Relaxed structures from a DFT study of these cases:
- a single Cu adatom on bare β-Si3N4(0001)
- a 2-atom Cu cluster on bare β-Si3N4(0001)
- a 3-atom Cu cluster on bare β-Si3N4(0001)
- a 4-atom Cu cluster on bare β-Si3N4(0001)
- a 5-atom Cu cluster on bare β-Si3N4(0001)
- a 6-atom Cu cluster on bare β-Si3N4(0001)

They can include metastable forms and reference structures, such as a clean host or a free molecule. Learned potentials proposed many of the starting structures, and made any amorphous part.

A clean slab (H18N60Si45), relaxed in r2SCAN+rVV10 with the first 60 atoms held:
123
Lattice="13.1581 0 0 -6.5791 11.3953 0 0 0 25.8" pbc="T T F"
H 10.907 0.977 2
H 6.859 1.361 2
H 1.971 1.461 2
H 4.328 4.775 2
H 0.28 5.159 2
H 8.55 5.26 2
H -2.251 8.573 2
H 6.859 8.957 2
H 1.971 9.058 2
H 4.547 1.866 2.36
H -0.658 2.726 2.36
H 9.269 3.005 2.36
H -2.032 5.664 2.36
H 5.922 6.525 2.36
H 2.69 6.803 2.36
H 4.547 9.463 2.36
H -0.657 10.323 2.36
H -3.889 10.601 2.36
N 8.772 0 3.197
Si 10.487 0.212 3.197
Si 7.731 1.379 3.197
Si 1.52 2.207 3.197
N -0.204 2.392 3.197
N 4.609 2.426 3.197
N 8.752 2.779 3.197
N 2.193 3.798 3.197
Si 3.908 4.011 3.197
Si 1.152 5.177 3.197
Si 8.099 6.006 3.197
N -1.97 6.225 3.197
N 6.376 6.191 3.197
N 2.173 6.577 3.197
N -4.386 7.597 3.197
Si -2.672 7.809 3.197
Si 7.731 8.975 3.197
Si 1.52 9.804 3.197
N -0.204 9.989 3.197
N 4.609 10.023 3.197
N -4.406 10.375 3.197
N 4.386 0 4.649
N 10.985 1.02 4.649
N 1.97 1.372 4.649
N 6.782 1.406 4.649
Si 5.059 1.591 4.649
Si -1.152 2.42 4.649
Si 9.251 3.586 4.649
N -2.193 3.798 4.649
N 4.406 4.818 4.649
N 0.203 5.205 4.649
N 8.549 5.171 4.649
Si -1.52 5.389 4.649
Si 5.427 6.218 4.649
Si 2.671 7.384 4.649
N 4.386 7.597 4.649
N -2.173 8.617 4.649
N 1.97 8.969 4.649
N 6.782 9.003 4.649
Si 5.059 9.188 4.649
Si -1.152 10.017 4.649
Si -3.908 11.183 4.649
N 8.772 0 6.117
Si 10.502 0.184 6.073
Si 7.747 1.406 6.073
Si 1.487 2.208 6.073
N -0.235 2.356 6.114
N 4.656 2.417 6.114
N 8.737 2.824 6.114
N 2.193 3.798 6.117
Si 3.923 3.983 6.073
Si 1.168 5.205 6.073
Si 8.066 6.006 6.073
N -1.923 6.216 6.114
N 6.344 6.154 6.114
N 2.158 6.622 6.114
N -4.386 7.597 6.117
Si -2.656 7.781 6.073
Si 7.747 9.003 6.073
Si 1.487 9.805 6.073
N -0.235 9.953 6.114
N 4.656 10.014 6.114
N -4.421 10.421 6.114
N 10.898 1.029 7.547
N 6.818 1.327 7.547
N 2.021 1.443 7.547
N 4.319 4.827 7.547
N 0.239 5.125 7.547
N 8.6 5.242 7.547
N -2.26 8.626 7.547
N 6.818 8.923 7.547
N 2.021 9.04 7.547
N 4.386 0 7.588
Si 5.084 1.577 7.636
Si -1.177 2.405 7.636
Si 9.25 3.615 7.636
N -2.193 3.798 7.588
Si -1.495 5.375 7.636
Si 5.403 6.204 7.636
Si 2.671 7.413 7.636
N 4.386 7.597 7.588
Si 5.085 9.174 7.636
Si -1.176 10.002 7.636
Si -3.908 11.212 7.636
Si 7.958 1.468 8.795
Si 1.328 2.36 8.795
Si 3.872 3.769 8.795
Si 1.379 5.267 8.795
Si 7.907 6.158 8.795
Si -2.707 7.567 8.795
Si -5.2 9.065 8.795
Si 1.328 9.956 8.795
Si 3.872 11.366 8.795
N -0.251 2.376 9.04
N 4.647 2.393 9.04
N 8.762 2.828 9.04
N -1.932 6.191 9.04
N 6.328 6.174 9.04
N 2.183 6.627 9.04
N -0.251 9.973 9.04
N 4.647 9.99 9.04
N -4.396 10.425 9.04
N 8.772 0 9.26
N 2.193 3.798 9.26
N -4.386 7.597 9.26

A slab (CuH18N60Si45, net moment 1 μB), relaxed in r2SCAN+rVV10 with the first 60 atoms held:
124
Lattice="13.1581 0 0 -6.5791 11.3953 0 0 0 25.8" pbc="T T F"
H 10.907 0.976 2
H 6.859 1.36 2
H 1.971 1.461 2
H 4.328 4.775 2
H 0.28 5.159 2
H 8.55 5.26 2
H -2.251 8.573 2
H 6.859 8.957 2
H 1.971 9.058 2
H 4.547 1.866 2.36
H -0.658 2.726 2.36
H 9.269 3.005 2.36
H -2.032 5.664 2.36
H 5.922 6.525 2.36
H 2.69 6.803 2.36
H 4.547 9.463 2.36
H -0.657 10.323 2.36
H -3.889 10.601 2.36
N 8.772 0 3.197
Si 10.487 0.212 3.197
Si 7.731 1.379 3.197
Si 1.52 2.207 3.197
N -0.204 2.392 3.197
N 4.609 2.426 3.197
N 8.752 2.779 3.197
N 2.193 3.798 3.197
Si 3.908 4.011 3.197
Si 1.152 5.177 3.197
Si 8.099 6.006 3.197
N -1.97 6.225 3.197
N 6.376 6.19 3.197
N 2.173 6.577 3.197
N -4.386 7.597 3.197
Si -2.672 7.809 3.197
Si 7.731 8.975 3.197
Si 1.52 9.804 3.197
N -0.204 9.989 3.197
N 4.609 10.023 3.197
N -4.406 10.375 3.197
N 4.386 0 4.649
N 10.985 1.02 4.649
N 1.97 1.372 4.649
N 6.782 1.406 4.649
Si 5.059 1.591 4.649
Si -1.152 2.42 4.649
Si 9.251 3.586 4.649
N -2.193 3.798 4.649
N 4.406 4.818 4.649
N 0.203 5.205 4.649
N 8.549 5.171 4.649
Si -1.52 5.39 4.649
Si 5.427 6.218 4.649
Si 2.672 7.384 4.649
N 4.386 7.597 4.649
N -2.173 8.617 4.649
N 1.97 8.969 4.649
N 6.782 9.003 4.649
Si 5.059 9.188 4.649
Si -1.152 10.017 4.649
Si -3.908 11.183 4.649
Si 10.5 0.182 6.07
Si 7.755 1.382 6.061
Si 1.495 2.217 6.071
N -0.236 2.347 6.115
N 4.642 2.423 6.107
N 8.734 2.816 6.112
N 2.179 3.806 6.099
Si 3.908 3.997 6.103
Si 1.165 5.211 6.078
Si 8.076 6.028 6.053
N -1.92 6.217 6.119
N 6.356 6.164 6.115
N 2.156 6.633 6.12
N -4.379 7.613 6.111
Si -2.646 7.786 6.077
Si 7.747 9.009 6.074
Si 1.488 9.795 6.077
N -0.237 9.948 6.118
N 4.666 10.015 6.121
N -4.425 10.427 6.121
N 2.2 11.38 6.101
N 10.853 1.057 7.543
N 6.81 1.261 7.493
N 2.048 1.459 7.545
N 4.282 4.849 7.538
N 8.665 5.275 7.503
N 4.383 0.024 7.62
Si 5.087 1.605 7.611
Si -1.169 2.396 7.637
Si 9.251 3.635 7.596
N 10.961 3.79 7.617
N 0.235 5.121 7.554
Si -1.491 5.376 7.645
Si 5.393 6.157 7.624
N 4.412 7.588 7.641
N -2.258 8.639 7.554
N 6.818 8.904 7.561
N 2.039 9.047 7.559
Si 5.08 9.176 7.647
Si -1.173 10.023 7.645
Si -3.91 11.227 7.639
Si 2.679 7.4 7.657
Si 7.828 1.479 8.84
Si 1.33 2.384 8.775
Si 1.4 5.234 8.796
Si 7.949 6.144 8.76
Si -2.711 7.579 8.795
Si -5.196 9.082 8.794
Si 1.339 9.979 8.794
Si 3.854 11.389 8.788
N -0.251 2.316 9.032
N 4.885 2.572 8.995
N 8.559 2.951 9.003
N 6.377 5.885 9.011
N -1.963 6.189 9.044
N 2.152 6.626 9.044
N -0.24 9.994 9.045
N 4.636 10.017 9.036
N -4.392 10.436 9.046
Si 4.002 4.01 9.076
N 2.195 3.776 9.241
N 8.758 0.052 9.262
Cu 6.63 3.454 9.291
N 8.753 7.599 9.255

A slab (CuH18N60Si45, net moment 1 μB), relaxed in r2SCAN+rVV10 with the first 60 atoms held:
124
Lattice="13.1581 0 0 -6.5791 11.3953 0 0 0 25.8" pbc="T T F"
H 10.907 0.976 2
H 6.859 1.36 2
H 1.971 1.461 2
H 4.328 4.775 2
H 0.28 5.159 2
H 8.55 5.26 2
H -2.251 8.573 2
H 6.859 8.957 2
H 1.971 9.058 2
H 4.547 1.866 2.36
H -0.658 2.726 2.36
H 9.269 3.005 2.36
H -2.032 5.664 2.36
H 5.922 6.525 2.36
H 2.69 6.803 2.36
H 4.547 9.463 2.36
H -0.657 10.323 2.36
H -3.889 10.601 2.36
N 8.772 0 3.197
Si 10.487 0.212 3.197
Si 7.731 1.379 3.197
Si 1.52 2.207 3.197
N -0.204 2.392 3.197
N 4.609 2.426 3.197
N 8.752 2.779 3.197
N 2.193 3.798 3.197
Si 3.908 4.011 3.197
Si 1.152 5.177 3.197
Si 8.099 6.006 3.197
N -1.97 6.225 3.197
N 6.376 6.19 3.197
N 2.173 6.577 3.197
N -4.386 7.597 3.197
Si -2.672 7.809 3.197
Si 7.731 8.975 3.197
Si 1.52 9.804 3.197
N -0.204 9.989 3.197
N 4.609 10.023 3.197
N -4.406 10.375 3.197
N 4.386 0 4.649
N 10.985 1.02 4.649
N 1.97 1.372 4.649
N 6.782 1.406 4.649
Si 5.059 1.591 4.649
Si -1.152 2.42 4.649
Si 9.251 3.586 4.649
N -2.193 3.798 4.649
N 4.406 4.818 4.649
N 0.203 5.205 4.649
N 8.549 5.171 4.649
Si -1.52 5.39 4.649
Si 5.427 6.218 4.649
Si 2.672 7.384 4.649
N 4.386 7.597 4.649
N -2.173 8.617 4.649
N 1.97 8.969 4.649
N 6.782 9.003 4.649
Si 5.059 9.188 4.649
Si -1.152 10.017 4.649
Si -3.908 11.183 4.649
N 8.779 0.015 6.112
Si 10.512 0.189 6.077
Si 7.747 1.412 6.074
Si 1.488 2.198 6.077
N -0.237 2.351 6.118
N 4.667 2.419 6.121
N 8.734 2.83 6.121
N 2.201 3.783 6.1
Si 3.922 3.98 6.07
Si 1.176 5.18 6.061
Si 8.074 6.016 6.071
N 6.343 6.146 6.115
N -1.937 6.222 6.108
N 2.155 6.614 6.113
N 8.758 7.605 6.1
Si -2.67 7.796 6.104
Si 7.744 9.009 6.078
Si 1.496 9.826 6.054
N -0.223 9.963 6.114
N 4.659 10.014 6.119
N -4.424 10.432 6.12
N 4.275 4.855 7.544
N 0.231 5.057 7.492
N 8.628 5.258 7.545
N -2.293 8.647 7.539
N 2.081 9.073 7.506
N 10.901 1.042 7.554
N 6.819 1.309 7.56
N 2.038 1.449 7.558
Si 5.082 1.579 7.646
Si -1.172 2.426 7.644
Si 9.248 3.631 7.639
N -2.196 3.822 7.619
Si -1.492 5.402 7.61
Si 5.409 6.194 7.637
Si 2.669 7.433 7.599
N 4.38 7.588 7.618
N 6.813 8.919 7.554
Si 5.087 9.174 7.645
Si -1.185 9.959 7.624
N -2.169 11.388 7.637
Si -3.9 11.199 7.655
Si 7.962 1.487 8.794
Si 1.34 2.378 8.795
Si 3.856 3.789 8.789
Si 1.251 5.269 8.841
Si 7.91 6.183 8.775
Si -5.179 9.032 8.796
Si 1.368 9.949 8.76
Si 3.87 11.378 8.796
N -0.24 2.397 9.045
N 4.639 2.418 9.037
N 8.765 2.842 9.047
N 6.329 6.116 9.032
N -1.696 6.368 8.996
N 1.979 6.744 9.005
N -0.205 9.707 9.014
N 4.617 9.988 9.044
N -4.426 10.424 9.043
Si -2.576 7.809 9.076
N 8.776 7.575 9.241
N 8.757 0.005 9.256
N 2.181 3.845 9.263
Cu 0.052 7.218 9.305

A clean slab (H18N60Si45), relaxed in PBEsol with the first 60 atoms held:
123
Lattice="13.1581 0 0 -6.5791 11.3953 0 0 0 25.8" pbc="T T F"
H 10.907 0.977 2
H 6.859 1.361 2
H 1.971 1.461 2
H 4.328 4.775 2
H 0.28 5.159 2
H 8.55 5.26 2
H -2.251 8.573 2
H 6.859 8.957 2
H 1.971 9.058 2
H 4.547 1.866 2.36
H -0.657 2.726 2.36
H 9.269 3.005 2.36
H -2.032 5.664 2.36
H 5.922 6.525 2.36
H 2.69 6.803 2.36
H 4.547 9.463 2.36
H -0.657 10.323 2.36
H -3.889 10.602 2.36
N 8.772 0 3.197
Si 10.487 0.212 3.197
Si 7.731 1.379 3.197
Si 1.52 2.207 3.197
N -0.204 2.392 3.197
N 4.609 2.426 3.197
N 8.752 2.779 3.197
N 2.193 3.798 3.197
Si 3.908 4.011 3.197
Si 1.152 5.177 3.197
Si 8.099 6.006 3.197
N -1.97 6.225 3.197
N 6.376 6.191 3.197
N 2.173 6.577 3.197
N -4.386 7.597 3.197
Si -2.672 7.809 3.197
Si 7.731 8.975 3.197
Si 1.52 9.804 3.197
N -0.204 9.989 3.197
N 4.609 10.023 3.197
N -4.406 10.376 3.197
N 4.386 0 4.649
N 10.985 1.02 4.649
N 1.97 1.372 4.649
N 6.782 1.406 4.649
Si 5.059 1.591 4.649
Si -1.152 2.42 4.649
Si 9.251 3.586 4.649
N -2.193 3.798 4.649
N 4.406 4.818 4.649
N 0.203 5.205 4.649
N 8.549 5.171 4.649
Si -1.52 5.389 4.649
Si 5.427 6.218 4.649
Si 2.672 7.384 4.649
N 4.386 7.597 4.649
N -2.173 8.617 4.649
N 1.97 8.969 4.649
N 6.782 9.003 4.649
Si 5.059 9.188 4.649
Si -1.152 10.017 4.649
Si -3.908 11.183 4.649
N 8.772 0 6.13
Si 10.503 0.188 6.081
Si 7.744 1.405 6.081
Si 1.491 2.205 6.081
N -0.234 2.354 6.12
N 4.657 2.419 6.12
N 8.735 2.824 6.12
N 2.193 3.798 6.13
Si 3.924 3.987 6.081
Si 1.164 5.203 6.081
Si 8.07 6.004 6.081
N -1.922 6.217 6.12
N 6.345 6.152 6.12
N 2.156 6.623 6.12
N -4.386 7.597 6.13
Si -2.655 7.785 6.081
Si 7.744 9.001 6.081
Si 1.491 9.802 6.081
N -0.234 9.951 6.12
N 4.657 10.016 6.12
N -4.423 10.421 6.12
N 4.386 0 7.597
N 10.896 1.037 7.557
N 6.812 1.321 7.557
N 2.029 1.441 7.557
Si 5.077 1.583 7.647
Si -1.168 2.409 7.647
Si 9.249 3.605 7.647
N -2.193 3.798 7.597
N 4.317 4.835 7.557
N 0.233 5.119 7.557
N 8.608 5.239 7.557
Si -1.502 5.381 7.647
Si 5.411 6.207 7.647
Si 2.67 7.404 7.647
N 4.386 7.597 7.597
N -2.262 8.634 7.557
N 6.812 8.917 7.557
N 2.029 9.038 7.557
Si 5.077 9.18 7.647
Si -1.168 10.006 7.647
Si -3.909 11.202 7.647
Si 7.959 1.465 8.807
Si 1.331 2.362 8.807
Si 3.869 3.77 8.807
Si 1.38 5.264 8.807
Si 7.91 6.16 8.807
Si -2.711 7.568 8.807
Si -5.199 9.062 8.807
Si 1.331 9.959 8.807
Si 3.869 11.367 8.807
N -0.256 2.38 9.068
N 4.646 2.387 9.068
N 8.768 2.83 9.068
N -1.933 6.186 9.068
N 6.323 6.178 9.068
N 2.189 6.628 9.068
N -0.256 9.977 9.068
N 4.646 9.984 9.068
N -4.39 10.427 9.068
N 8.772 0 9.296
N 2.193 3.798 9.296
N -4.386 7.597 9.296

A slab (CuH18N60Si45, net moment 1 μB), relaxed in PBEsol with the first 60 atoms held:
124
Lattice="13.1581 0 0 -6.5791 11.3953 0 0 0 25.8" pbc="T T F"
H 10.907 0.976 2
H 6.859 1.36 2
H 1.971 1.461 2
H 4.328 4.775 2
H 0.28 5.159 2
H 8.55 5.26 2
H -2.251 8.573 2
H 6.859 8.957 2
H 1.971 9.058 2
H 4.547 1.866 2.36
H -0.658 2.726 2.36
H 9.269 3.005 2.36
H -2.032 5.664 2.36
H 5.922 6.525 2.36
H 2.69 6.803 2.36
H 4.547 9.463 2.36
H -0.657 10.323 2.36
H -3.889 10.601 2.36
N 8.772 0 3.197
Si 10.487 0.212 3.197
Si 7.731 1.379 3.197
Si 1.52 2.207 3.197
N -0.204 2.392 3.197
N 4.609 2.426 3.197
N 8.752 2.779 3.197
N 2.193 3.798 3.197
Si 3.908 4.011 3.197
Si 1.152 5.177 3.197
Si 8.099 6.006 3.197
N -1.97 6.225 3.197
N 6.376 6.19 3.197
N 2.173 6.577 3.197
N -4.386 7.597 3.197
Si -2.672 7.809 3.197
Si 7.731 8.975 3.197
Si 1.52 9.804 3.197
N -0.204 9.989 3.197
N 4.609 10.023 3.197
N -4.406 10.375 3.197
N 4.386 0 4.649
N 10.985 1.02 4.649
N 1.97 1.372 4.649
N 6.782 1.406 4.649
Si 5.059 1.591 4.649
Si -1.152 2.42 4.649
Si 9.251 3.586 4.649
N -2.193 3.798 4.649
N 4.406 4.818 4.649
N 0.203 5.205 4.649
N 8.549 5.171 4.649
Si -1.52 5.39 4.649
Si 5.427 6.218 4.649
Si 2.672 7.384 4.649
N 4.386 7.597 4.649
N -2.173 8.617 4.649
N 1.97 8.969 4.649
N 6.782 9.003 4.649
Si 5.059 9.188 4.649
Si -1.152 10.017 4.649
Si -3.908 11.183 4.649
N 8.781 0.019 6.124
Si 10.515 0.194 6.086
Si 7.742 1.411 6.082
Si 1.49 2.193 6.087
N -0.237 2.347 6.126
N 4.669 2.42 6.128
N 8.731 2.83 6.127
N 2.201 3.781 6.113
Si 3.922 3.984 6.078
Si 1.173 5.177 6.069
Si 8.077 6.013 6.079
N 6.344 6.141 6.121
N -1.939 6.224 6.112
N 2.154 6.612 6.117
N 8.755 7.605 6.108
Si -2.674 7.799 6.108
Si 7.74 9.01 6.087
Si 1.502 9.828 6.059
N -0.222 9.96 6.122
N 4.664 10.017 6.126
N -4.426 10.435 6.128
N 0.223 5.05 7.501
N -2.313 8.657 7.546
N 2.108 9.077 7.504
N 10.896 1.051 7.567
N 6.809 1.294 7.571
N 2.049 1.45 7.572
Si 9.249 3.62 7.649
N -2.195 3.826 7.633
N 4.266 4.871 7.55
N 8.639 5.256 7.555
Si -1.497 5.413 7.622
Si 5.42 6.199 7.648
Si 2.674 7.426 7.603
N 4.385 7.589 7.628
N 6.812 8.914 7.568
Si -1.181 9.953 7.631
Si 5.07 1.585 7.658
Si -1.164 2.432 7.658
Si 5.082 9.181 7.659
Si -3.899 11.189 7.672
N -2.164 11.384 7.66
Si 7.962 1.477 8.803
Si 1.344 2.398 8.804
Si 3.846 3.801 8.799
Si 7.913 6.188 8.784
Si -5.166 9.024 8.807
Si 1.373 9.921 8.774
Si 3.857 11.376 8.808
Si 1.232 5.297 8.855
N -1.666 6.385 9.014
N 1.964 6.775 9.024
N -0.207 9.621 9.027
N -0.242 2.404 9.074
N 4.626 2.419 9.061
N 8.775 2.834 9.072
N 6.326 6.112 9.06
Si -2.558 7.826 9.1
N 4.608 9.98 9.074
N -4.419 10.425 9.077
N 2.173 3.872 9.293
Cu 0.05 7.337 9.269
N -4.367 7.569 9.273
N 2.162 11.386 9.287

A clean slab (H18N60Si45), relaxed in rev-vdW-DF2 with the first 60 atoms held:
123
Lattice="13.1581 0 0 -6.5791 11.3953 0 0 0 25.8" pbc="T T F"
H 10.907 0.977 2
H 6.859 1.361 2
H 1.971 1.461 2
H 4.328 4.775 2
H 0.28 5.159 2
H 8.55 5.26 2
H -2.251 8.573 2
H 6.859 8.957 2
H 1.971 9.058 2
H 4.547 1.866 2.36
H -0.657 2.726 2.36
H 9.269 3.005 2.36
H -2.032 5.664 2.36
H 5.922 6.525 2.36
H 2.69 6.803 2.36
H 4.547 9.463 2.36
H -0.657 10.323 2.36
H -3.889 10.602 2.36
N 8.772 0 3.197
Si 10.487 0.212 3.197
Si 7.731 1.379 3.197
Si 1.52 2.207 3.197
N -0.204 2.392 3.197
N 4.609 2.426 3.197
N 8.752 2.779 3.197
N 2.193 3.798 3.197
Si 3.908 4.011 3.197
Si 1.152 5.177 3.197
Si 8.099 6.006 3.197
N -1.97 6.225 3.197
N 6.376 6.191 3.197
N 2.173 6.577 3.197
N -4.386 7.597 3.197
Si -2.672 7.809 3.197
Si 7.731 8.975 3.197
Si 1.52 9.804 3.197
N -0.204 9.989 3.197
N 4.609 10.023 3.197
N -4.406 10.376 3.197
N 4.386 0 4.649
N 10.985 1.02 4.649
N 1.97 1.372 4.649
N 6.782 1.406 4.649
Si 5.059 1.591 4.649
Si -1.152 2.42 4.649
Si 9.251 3.586 4.649
N -2.193 3.798 4.649
N 4.406 4.818 4.649
N 0.203 5.205 4.649
N 8.549 5.171 4.649
Si -1.52 5.389 4.649
Si 5.427 6.218 4.649
Si 2.672 7.384 4.649
N 4.386 7.597 4.649
N -2.173 8.617 4.649
N 1.97 8.969 4.649
N 6.782 9.003 4.649
Si 5.059 9.188 4.649
Si -1.152 10.017 4.649
Si -3.908 11.183 4.649
N 8.772 0 6.131
Si 10.504 0.188 6.087
Si 7.743 1.406 6.087
Si 1.49 2.205 6.087
N -0.236 2.354 6.127
N 4.659 2.417 6.127
N 8.736 2.826 6.127
N 2.193 3.798 6.131
Si 3.925 3.986 6.087
Si 1.164 5.204 6.087
Si 8.069 6.003 6.087
N -1.921 6.216 6.127
N 6.343 6.152 6.127
N 2.157 6.624 6.127
N -4.386 7.597 6.131
Si -2.654 7.785 6.087
Si 7.743 9.003 6.087
Si 1.49 9.802 6.087
N -0.236 9.951 6.127
N 4.659 10.014 6.127
N -4.423 10.423 6.127
N 4.386 0 7.605
N 10.898 1.03 7.57
N 6.817 1.326 7.57
N 2.023 1.443 7.57
N -2.193 3.798 7.605
N 4.319 4.829 7.57
N 0.238 5.124 7.57
N 8.602 5.241 7.57
N 4.386 7.597 7.605
N -2.261 8.627 7.57
N 6.817 8.922 7.57
N 2.023 9.039 7.57
Si 5.082 1.583 7.658
Si -1.17 2.405 7.658
Si 9.247 3.61 7.658
Si -1.497 5.381 7.658
Si 5.409 6.203 7.658
Si 2.668 7.408 7.658
Si 5.082 9.179 7.658
Si -1.17 10.002 7.658
Si -3.911 11.206 7.658
Si 7.946 1.47 8.841
Si 1.333 2.348 8.841
Si 3.879 3.779 8.841
Si 1.367 5.268 8.841
Si 7.912 6.147 8.841
Si -2.7 7.577 8.841
Si -5.212 9.067 8.841
Si 1.333 9.945 8.841
Si 3.879 11.376 8.841
N -0.258 2.383 9.083
N 4.645 2.384 9.083
N 8.771 2.83 9.083
N -1.935 6.182 9.083
N 6.321 6.181 9.083
N 2.193 6.629 9.083
N -0.258 9.98 9.083
N 4.645 9.981 9.083
N -4.387 10.427 9.083
N 8.772 0 9.312
N 2.193 3.798 9.312
N -4.386 7.597 9.312

A slab (CuH18N60Si45, net moment 1 μB), relaxed in rev-vdW-DF2 with the first 60 atoms held:
124
Lattice="13.1581 0 0 -6.5791 11.3953 0 0 0 25.8" pbc="T T F"
H 10.907 0.976 2
H 6.859 1.36 2
H 1.971 1.461 2
H 4.328 4.775 2
H 0.28 5.159 2
H 8.55 5.26 2
H -2.251 8.573 2
H 6.859 8.957 2
H 1.971 9.058 2
H 4.547 1.866 2.36
H -0.658 2.726 2.36
H 9.269 3.005 2.36
H -2.032 5.664 2.36
H 5.922 6.525 2.36
H 2.69 6.803 2.36
H 4.547 9.463 2.36
H -0.657 10.323 2.36
H -3.889 10.601 2.36
N 8.772 0 3.197
Si 10.487 0.212 3.197
Si 7.731 1.379 3.197
Si 1.52 2.207 3.197
N -0.204 2.392 3.197
N 4.609 2.426 3.197
N 8.752 2.779 3.197
N 2.193 3.798 3.197
Si 3.908 4.011 3.197
Si 1.152 5.177 3.197
Si 8.099 6.006 3.197
N -1.97 6.225 3.197
N 6.376 6.19 3.197
N 2.173 6.577 3.197
N -4.386 7.597 3.197
Si -2.672 7.809 3.197
Si 7.731 8.975 3.197
Si 1.52 9.804 3.197
N -0.204 9.989 3.197
N 4.609 10.023 3.197
N -4.406 10.375 3.197
N 4.386 0 4.649
N 10.985 1.02 4.649
N 1.97 1.372 4.649
N 6.782 1.406 4.649
Si 5.059 1.591 4.649
Si -1.152 2.42 4.649
Si 9.251 3.586 4.649
N -2.193 3.798 4.649
N 4.406 4.818 4.649
N 0.203 5.205 4.649
N 8.549 5.171 4.649
Si -1.52 5.39 4.649
Si 5.427 6.218 4.649
Si 2.672 7.384 4.649
N 4.386 7.597 4.649
N -2.173 8.617 4.649
N 1.97 8.969 4.649
N 6.782 9.003 4.649
Si 5.059 9.188 4.649
Si -1.152 10.017 4.649
Si -3.908 11.183 4.649
N 8.78 0.016 6.124
Si 10.515 0.192 6.091
Si 7.743 1.412 6.088
Si 1.49 2.194 6.091
N -0.238 2.348 6.13
N 4.67 2.419 6.133
N 8.733 2.832 6.133
N 2.2 3.783 6.112
Si 3.922 3.984 6.084
Si 1.171 5.18 6.075
Si 8.076 6.013 6.085
N 6.342 6.142 6.127
N -1.934 6.223 6.12
N 2.153 6.616 6.124
N 8.758 7.605 6.112
Si -2.668 7.8 6.117
Si 7.74 9.009 6.092
Si 1.5 9.822 6.068
N -0.225 9.96 6.126
N 4.662 10.014 6.131
N -4.425 10.435 6.132
N 0.23 5.056 7.518
N 2.091 9.074 7.526
N 10.902 1.044 7.577
N 6.818 1.306 7.583
N 2.042 1.449 7.58
N -2.195 3.822 7.637
N 4.271 4.858 7.565
N 8.632 5.259 7.568
Si -1.495 5.409 7.633
Si 2.669 7.426 7.619
N 4.383 7.587 7.635
N -2.302 8.65 7.564
N 6.813 8.919 7.577
Si -1.181 9.957 7.643
Si 5.079 1.585 7.667
Si -1.165 2.427 7.665
Si 9.246 3.626 7.659
Si 5.415 6.193 7.658
Si 5.084 9.179 7.666
Si -3.902 11.194 7.677
N -2.167 11.387 7.658
Si 7.95 1.489 8.84
Si 1.347 2.369 8.84
Si 3.867 3.801 8.836
Si 7.912 6.173 8.819
Si -5.189 9.034 8.841
Si 1.377 9.935 8.804
Si 3.877 11.389 8.844
Si 1.243 5.274 8.881
N -1.693 6.367 9.036
N 1.984 6.751 9.046
N -0.244 2.405 9.088
N 4.64 2.41 9.08
N 8.775 2.845 9.089
N 6.32 6.111 9.076
Si -2.569 7.82 9.121
N -0.21 9.689 9.053
N 4.611 9.978 9.087
N -4.419 10.429 9.088
N 8.754 0.005 9.307
N 2.183 3.848 9.313
Cu 0.049 7.279 9.347
N 8.776 7.574 9.291
